Relaxed structures: amorphous Co76B15Nb9

A learned potential made each cell by melting and quenching, and DFT then relaxed it at 0 K.

A cell of the glass, with its volume free (15 B, 76 Co and 9 Nb atoms), relaxed in r2SCAN:
100
Lattice="10.2176 0 0 0 10.2176 0 0 0 10.2176" pbc="T T T"
Co 1.139 2.937 0.049
Co 7.53 0.022 0.083
Co 5.301 0.925 0.059
Co 9.902 9.274 0.284
Co 5.223 3.243 0.524
Co 5.541 8.73 0.634
Co 2.995 4.357 0.665
Nb 7.778 4.897 0.802
Co 3.083 1.846 0.995
Nb 3.472 7.192 0.987
B 4.014 10.11 1.191
Co 0.161 4.877 1.364
Co 0.834 7.197 1.438
Co 7.997 8.163 1.368
Co 2.096 9.36 1.414
B 6.866 1.595 1.464
Co 9.113 2.653 1.462
Co 0.805 1.012 1.644
Co 5.224 5.35 1.653
B 9.082 6.499 1.935
Co 8.773 0.347 1.998
Co 6.421 9.956 2.272
Co 1.311 3.158 2.41
Co 4.95 1.434 2.521
Co 6.552 3.366 2.52
Co 5.968 7.374 2.47
B 3.077 0.622 2.566
Co 2.186 5.431 2.585
Co 3.876 3.694 2.724
Co 4.187 9.049 2.912
Co 10.037 8.851 3.026
Co 7.513 5.615 3.164
Co 9.017 3.818 3.376
B 8.364 7.393 3.355
Co 1.927 7.835 3.435
Co 10.066 6.135 3.609
Co 7.575 1.552 3.664
Co 10.109 1.579 3.729
Co 3.917 6.696 3.785
Co 1.7 10.164 3.795
Co 7.783 9.293 3.881
Co 5.469 5.03 4.143
B 3.812 0.572 4.201
Co 2.596 2.207 4.193
B 1.758 6.045 4.385
Co 4.966 2.553 4.541
Co 5.648 10.179 4.708
Co 7.11 3.582 4.866
Nb 0.791 3.958 4.89
Co 3.257 4.594 4.889
Nb 6.209 7.539 4.911
Co 3.367 8.956 5.125
Co 9.033 7.799 5.222
Co 9.152 0.162 5.45
B 0.418 6.322 5.535
Co 0.853 8.85 5.556
Co 9.089 2.512 5.72
Nb 8.396 5.428 5.684
Co 1.157 1.041 5.864
Co 6.799 1.59 5.948
Co 2.34 7.007 5.949
Co 3.94 1.125 6.255
Co 4.508 6.257 6.264
Co 7.133 9.145 6.479
Co 2.365 2.991 6.591
Nb 5.233 3.887 6.675
B 5.683 0.251 6.931
B 9.066 8.894 6.926
B 8.076 7.356 6.965
Co 4.613 8.668 6.996
Co 0.088 4.608 7.187
Co 2.392 9.321 7.344
Co 2.642 5.096 7.39
Co 7.922 3.407 7.493
B 2.342 1.096 7.612
Nb 0.251 7.149 7.625
Co 6.193 6.958 7.691
Co 0.404 2.19 7.845
Nb 8.179 0.791 7.906
Co 0.222 9.887 7.963
B 4.298 0.461 8.156
Co 5.823 1.917 8.18
Co 8.228 5.746 8.317
Co 3.09 7.192 8.269
B 1.419 3.837 8.445
Co 6.042 9.451 8.675
Nb 3.477 2.734 8.845
Co 8.257 8.391 8.807
Co 6.315 4.397 8.896
B 4.84 7.728 9.132
Co 9.439 3.89 9.347
Co 4.341 5.491 9.267
Co 1.727 0.586 9.534
Co 3.641 9.357 9.509
Co 1.426 5.573 9.561
Co 1.485 8.263 9.563
Co 9.639 1.27 9.859
Co 7.444 2.499 9.93
Co 6.429 6.752 10.024
Co 9.42 6.717 10.07

A cell of the glass, with its volume free (15 B, 76 Co and 9 Nb atoms), relaxed in r2SCAN:
100
Lattice="10.2161 0 0 0 10.2161 0 0 0 10.2161" pbc="T T T"
Co 8.944 0.138 0.04
B 9.822 6.913 0.135
Co 5.438 3.003 0.307
Co 7.879 3.91 0.298
B 10.109 2.879 0.492
B 1.934 10.016 0.456
Co 7.279 1.588 0.599
B 3.416 2.999 1.014
Co 6.036 5.209 1.015
Co 6.431 7.485 1.335
Co 3.944 6.658 1.435
Co 2.186 4.536 1.508
Co 9.043 8.04 1.577
Co 1.884 8.107 1.619
Co 4.519 8.938 1.629
Co 7.265 9.659 1.561
Co 1.517 2.172 1.672
Co 0.357 9.871 1.78
Co 9.241 1.566 2.043
Co 8.295 5.684 1.958
Co 0.385 6.216 2.048
Co 2.853 0.245 2.249
Nb 5.076 1.47 2.217
Co 9.855 3.913 2.172
Co 7.163 3.273 2.412
Co 4.578 4.272 2.48
B 7.283 1.047 2.795
B 7.294 7.739 3.141
B 1.441 3.998 3.204
Co 5.98 9.317 3.428
Co 6.561 5.595 3.514
Nb 2.615 6.055 3.488
Co 3.06 2.764 3.573
Co 5.014 7.157 3.667
Co 0.706 7.981 3.729
Co 3.149 8.634 3.665
Co 1.145 0.465 3.765
Nb 8.732 9.577 3.823
Co 8.889 6.842 3.945
Co 0.364 2.581 4.036
Co 8.333 1.991 4.314
Co 8.361 4.294 4.278
Co 0.242 5.207 4.254
Co 5.918 3.315 4.373
Co 3.817 0.555 4.521
Co 6.216 1.008 4.693
Co 4.417 4.923 5.022
Co 7.096 7.665 5.316
Co 2.104 4.289 5.356
Co 4.934 8.836 5.456
Co 9.833 0.823 5.714
Co 1.924 1.792 5.664
Co 3.298 7.048 5.695
Nb 1.782 9.265 5.76
Co 4.191 2.504 5.86
Co 6.788 5.087 5.912
Co 1.054 6.558 5.997
Co 9.58 8.3 5.955
Co 9.918 3.496 6.113
Co 9.004 5.834 6.114
Co 7.695 10.03 6.128
B 3.361 0.514 6.664
Nb 7.412 2.62 6.671
B 5.404 3.896 6.722
Co 5.228 6.623 6.748
Co 5.422 0.517 6.813
B 1.648 3.35 7.086
B 8.281 8.437 7.416
Co 0.514 1.78 7.618
Nb 3.449 4.769 7.629
Co 6.339 8.72 7.583
Co 4.024 8.769 7.563
Co 7.401 6.614 7.675
B 0.594 8.504 7.653
Co 0.72 4.978 7.787
Co 2.846 2.042 7.898
Co 2.184 7.432 7.893
Co 9.558 10.012 7.926
Co 8.518 4.561 8.131
Co 5.234 2.353 8.19
Co 9.728 6.931 8.303
Co 1.944 10.017 8.257
B 3.936 0.425 8.364
Co 7.388 0.741 8.4
Co 6.132 4.675 8.531
Co 9.076 2.433 8.995
B 7.003 2.705 9.083
Nb 5.127 6.971 9.27
B 3.72 3.019 9.384
Co 1.682 3.441 9.527
Co 7.897 8.482 9.47
Co 0.531 8.679 9.772
Nb 5.647 10.018 9.787
Co 0.73 1.159 9.854
Co 7.861 6.222 9.948
Co 3.235 8.717 9.859
Nb 1.954 6.293 9.969
Co 3.968 4.821 10.113
Co 3.376 1.177 10.184
Co 10.016 4.89 10.166

A cell of the glass, with its volume free (15 B, 76 Co and 9 Nb atoms), relaxed in r2SCAN:
100
Lattice="10.2212 0 0 0 10.2212 0 0 0 10.2212" pbc="T T T"
Co 5.194 1.35 0.013
Co 2.849 1.958 0.126
Co 0.666 1.114 0.231
Co 8.659 2.178 0.196
B 6.717 9.355 0.209
B 4.922 3.35 0.286
Co 7.996 4.382 0.315
Co 8.982 6.717 0.254
Nb 9.196 9.312 0.329
B 2.079 6.112 0.538
Co 0.39 4.869 0.621
B 6.676 2.678 0.748
Nb 6.519 6.977 0.669
B 1.547 3.192 1.076
Co 4.949 9.364 1.168
Co 7.163 0.696 1.354
Co 4.244 5.79 1.607
B 3.904 0.867 1.693
Co 6.15 4.475 1.743
Co 2.662 7.587 1.824
Co 3.67 3.202 1.91
Co 0.465 6.777 2.022
Co 9.546 1.126 2.136
B 4.832 7.801 2.342
Co 0.76 9.228 2.261
Co 8.504 5.367 2.409
Co 5.558 2.268 2.463
Co 10.157 3.537 2.494
Co 6.838 8.831 2.529
B 8.705 9.618 2.527
Co 7.872 2.898 2.564
Nb 2.168 4.879 2.739
Nb 1.805 1.482 2.78
Co 3.28 9.433 2.885
Co 8.838 7.631 3.021
Co 6.255 6.512 3.246
Co 5.283 0.312 3.347
Co 7.678 0.758 3.716
B 6.966 4.549 3.687
Co 4.853 4.537 3.762
Co 3.794 6.778 3.807
Co 1.563 7.676 4.124
Co 0.088 5.71 4.164
B 1.841 9.798 4.216
Co 9.678 2.002 4.305
Co 5.196 8.477 4.399
Co 3.383 2.835 4.508
Nb 9.775 9.802 4.591
Co 8.724 3.915 4.679
Co 7.995 6.078 4.749
Co 1.111 3.675 4.797
Co 7.441 8.395 4.847
Nb 6.206 2.578 4.943
Co 3.018 5.189 5.246
Co 3.688 10.18 5.183
Co 1.614 1.325 5.469
Co 6.528 0.141 5.581
Co 9.647 7.511 5.634
Co 5.531 6.236 5.69
Co 3.433 7.707 6.007
Co 1.416 9.146 6.204
Co 4.762 3.937 6.345
Co 1.351 6.422 6.3
Co 7.309 4.389 6.449
Co 8.107 1.659 6.542
Co 3.682 1.828 6.575
Co 10.195 2.698 6.616
B 0.115 0.572 6.745
Co 9.606 5.202 6.733
Co 5.59 8.67 6.719
Co 7.61 7.09 6.794
Co 2.112 3.665 6.983
Co 8.63 9.42 7.058
Co 5.547 0.938 7.514
Co 3.365 9.769 7.472
B 5.849 5.138 7.616
Nb 3.558 5.658 7.782
Co 1.758 1.325 8.011
Co 2.013 7.757 8.073
B 3.98 8.006 8.075
Co 9.744 7.305 8.178
Co 8.93 3.566 8.31
Co 5.686 7.011 8.318
Co 9.491 1.267 8.498
Co 0.542 9.494 8.462
Nb 6.591 3.028 8.58
Co 4.018 3.057 8.571
Co 1.2 5.55 8.647
Co 7.632 5.673 8.605
B 3.82 1.014 8.716
Co 7.55 8.259 8.889
Co 7.356 0.441 8.959
Co 0.98 3.205 9.127
B 9.514 5.3 9.124
Co 5.189 9.303 9.051
Co 5.316 5.091 9.659
Co 3.775 7.152 9.953
Co 2.927 4.457 10.219
Co 1.031 7.693 10.154
Nb 2.651 9.701 10.196

A cell of the glass, with its volume free (15 B, 76 Co and 9 Nb atoms), relaxed in r2SCAN:
100
Lattice="10.1995 0 0 0 10.1995 0 0 0 10.1995" pbc="T T T"
Nb 0.739 0.128 0.024
B 6.598 1.855 0.276
Co 4.516 2.193 0.25
Co 7.979 3.594 0.296
Co 1.784 4.69 0.479
Co 0.529 6.85 0.548
B 2.678 6.743 0.571
Co 8.873 1.4 0.854
Co 8.309 6.461 1.044
Co 5.797 3.847 1.05
Nb 6.272 8.086 1.163
Co 5.565 0.315 1.332
Co 9.899 4.692 1.347
Co 0.982 2.451 1.413
Co 4.403 5.766 1.376
Co 9.18 8.702 1.418
Nb 3.037 0.527 1.495
Co 3.728 8.216 1.689
Co 3.341 3.631 1.878
B 6.368 5.854 1.962
Co 1.284 8.448 2.037
Co 7.017 2.213 2.349
Co 2.154 6.203 2.456
Co 0.388 0.534 2.617
Co 7.867 4.73 2.6
Co 7.678 10.084 2.629
Co 9.247 2.823 2.694
Co 4.746 2.02 2.961
Co 9.98 6.703 2.981
Co 1.274 4.002 3.105
Co 7.718 7.61 3.193
Co 5.611 4.311 3.328
Co 5.236 6.893 3.349
Co 2.462 1.94 3.482
B 9.589 4.668 3.56
B 3.384 7.541 3.553
Co 2.39 9.596 3.742
B 0.563 2.192 3.85
Nb 5.106 9.347 3.767
B 6.772 5.803 3.957
Co 9.975 8.946 4.002
Co 8.923 1.109 4.251
Nb 3.513 4.965 4.298
Co 6.446 1.266 4.541
Co 7.448 3.35 4.628
Co 0.79 5.47 4.767
Co 1.918 7.438 4.766
Co 8.529 5.672 4.928
B 5.233 3.099 4.953
B 8.617 7.71 4.987
Co 7.623 9.507 5.002
Co 3.966 1.486 5.195
Co 9.709 3.301 5.194
Co 1.098 0.892 5.302
Co 6.623 7.373 5.324
Co 1.84 3.283 5.552
Co 4.237 7.38 5.693
B 1.132 9.029 5.718
Co 3.13 9.604 5.933
Co 10.11 7.342 6.089
Nb 6.123 4.975 6.189
Co 5.532 9.718 6.195
Co 9.532 9.803 6.346
Co 8.219 1.603 6.382
Co 2.433 5.619 6.425
Co 4.001 3.577 6.695
B 8.149 8.185 6.711
Co 5.937 2.017 6.762
Nb 0.091 4.976 7.114
Co 2.509 1.691 7.156
Co 2.21 7.784 7.217
B 4.289 0.725 7.267
Co 0.178 2.195 7.315
Co 8.095 6.297 7.29
Co 8.022 3.875 7.582
Co 6.062 7.518 7.565
Co 7.375 9.797 7.644
Co 4.285 5.861 7.701
Co 1.354 9.974 7.681
Co 4.161 8.859 7.964
Co 2.055 3.883 8.055
B 4.093 2.237 8.399
Co 9.378 0.438 8.531
Nb 10.078 7.929 8.465
Co 7.706 1.913 8.728
Co 5.821 3.382 8.703
Co 5.575 0.654 8.944
Co 2.02 6.152 8.869
Co 3.188 0.468 9.12
B 5.984 8.824 9.129
Co 7.837 7.835 9.252
Co 9.285 5.461 9.362
Nb 6.599 5.672 9.404
Co 10.064 3.052 9.454
Co 3.911 4.438 9.555
Co 4.423 7.196 9.631
Co 2.332 8.474 9.73
Co 2.279 2.475 9.791
B 4.445 9.31 10.105
Co 7.526 10.027 10.138
